Relaxed point defects in ZnZr8N4 (I4/m)

Each is one defect in a periodic cell, named by the atoms that it adds and removes. Nearby atoms may have rearranged, and its site needn't be the most stable one. Unless it was free, the lattice is the bulk crystal's, which may come from another functional.

One Zn vacancy (N20Zn4Zr40), relaxed in r2SCAN:
64
Lattice="0 11.3132 0 5.6566 -5.6566 8.2322 22.6264 0 16.4644" pbc="T T T"
Zr 2.069 1.65 1.634
N 2.075 3.916 1.647
Zr 1.65 9.244 1.634
Zr 1.823 6.129 1.655
Zr 3.841 -0.468 3.292
N 3.572 1.743 3.29
Zr 3.599 4.019 3.29
Zr 4.019 7.714 3.29
N 3.913 -2.085 4.942
Zr 5.188 1.816 4.94
Zn 5.657 5.657 4.869
Zr 6.125 9.497 4.94
Zr 7.48 0.473 6.577
Zr 7.306 3.588 6.598
Zr 7.726 7.306 6.598
N 7.731 9.573 6.585
Zr 6.129 -1.786 8.232
Zr 9.26 -1.632 8.232
N 7.401 2.066 8.232
Zr 9.681 2.053 8.232
Zr 9.527 5.184 8.232
N 9.247 7.401 8.232
Zn 11.313 0 9.923
N 9.573 3.582 9.879
Zr 11.786 3.833 9.887
Zr 10.84 7.48 9.887
N 13.054 7.731 9.879
Zr 12.95 -2.057 11.522
Zr 13.37 1.637 11.522
N 13.398 3.913 11.522
Zr 13.129 6.125 11.524
N 15.226 9.228 11.522
N 13.056 -3.572 13.174
Zr 15.154 -0.468 13.172
N 14.885 1.743 13.174
Zr 14.912 4.019 13.174
Zr 15.333 7.714 13.174
N 15.229 -2.075 14.817
Zr 17.443 -1.823 14.81
Zr 16.497 1.823 14.81
N 18.71 2.075 14.817
Zn 16.97 5.657 14.774
N 19.036 -1.745 16.464
Zr 18.756 0.473 16.464
Zr 18.602 3.603 16.464
N 20.881 3.591 16.464
Zr 19.023 7.289 16.464
Zr 22.154 7.443 16.464
N 20.552 -3.916 18.111
Zr 20.557 -1.65 18.099
Zr 20.977 2.069 18.099
Zr 20.803 5.184 18.119
Zr 22.158 -3.841 19.757
Zn 22.626 0 19.828
Zr 23.094 3.841 19.757
N 24.37 7.742 19.754
Zr 24.264 -2.057 21.407
Zr 24.684 1.637 21.407
N 24.711 3.913 21.407
Zr 24.442 6.125 21.404
Zr 26.46 -0.473 23.042
N 26.208 1.741 23.049
Zr 26.633 -3.588 23.062
Zr 26.214 4.007 23.062

One N vacancy (N19Zn5Zr40), relaxed in r2SCAN:
64
Lattice="0 11.3132 0 5.6566 -5.6566 8.2322 22.6264 0 16.4644" pbc="T T T"
Zr 2.037 1.656 1.648
N 2.071 3.913 1.642
Zr 1.828 6.127 1.73
Zr 1.59 9.339 1.699
Zr 3.812 -0.465 3.289
N 3.572 1.75 3.291
Zr 3.593 4.027 3.296
Zr 4.003 7.743 3.28
N 3.892 -2.064 4.946
Zr 5.184 1.802 4.942
Zn 5.623 5.696 4.917
Zr 6.112 9.522 4.936
Zr 7.485 0.47 6.502
Zr 7.247 3.682 6.533
Zr 7.694 7.313 6.585
N 7.728 9.569 6.591
Zr 6.127 -1.763 8.232
Zr 9.251 -1.636 8.232
Zr 9.76 2.042 8.232
Zr 9.434 5.159 8.232
N 9.218 7.4 8.232
Zn 11.317 -0.012 9.902
N 9.544 3.587 9.879
Zr 11.76 3.863 9.874
Zr 10.831 7.459 9.87
N 13.054 7.737 9.873
Zr 12.94 -2.065 11.535
Zr 13.357 1.651 11.524
N 13.382 3.908 11.515
Zr 13.129 6.122 11.515
N 15.206 9.25 11.519
N 13.061 -3.596 13.134
Zr 15.125 -0.465 13.176
N 14.886 1.75 13.173
Zr 14.906 4.027 13.168
Zr 15.316 7.743 13.185
N 15.201 -2.07 14.818
Zr 17.417 -1.793 14.822
Zr 16.488 1.802 14.827
N 18.71 2.081 14.823
Zn 16.973 5.645 14.794
N 19.036 -1.738 16.464
Zn 22.617 0.027 16.464
Zr 18.787 0.477 16.464
Zr 18.59 3.595 16.464
N 20.87 3.592 16.464
Zr 19.023 7.307 16.464
Zr 22.194 7.442 16.464
N 20.561 -3.904 18.114
Zr 20.563 -1.643 18.105
Zr 20.993 2.07 18.106
Zr 20.782 5.198 18.104
Zr 22.154 -3.854 19.754
Zn 22.593 0.039 19.78
Zr 23.082 3.866 19.76
N 24.374 7.717 19.794
Zr 24.254 -2.065 21.393
Zr 24.67 1.651 21.404
N 24.695 3.908 21.414
Zr 24.442 6.122 21.414
N 26.217 1.753 23.047
Zr 26.649 -3.587 23.055
Zr 26.438 -0.459 23.057
Zr 26.22 4.014 23.055
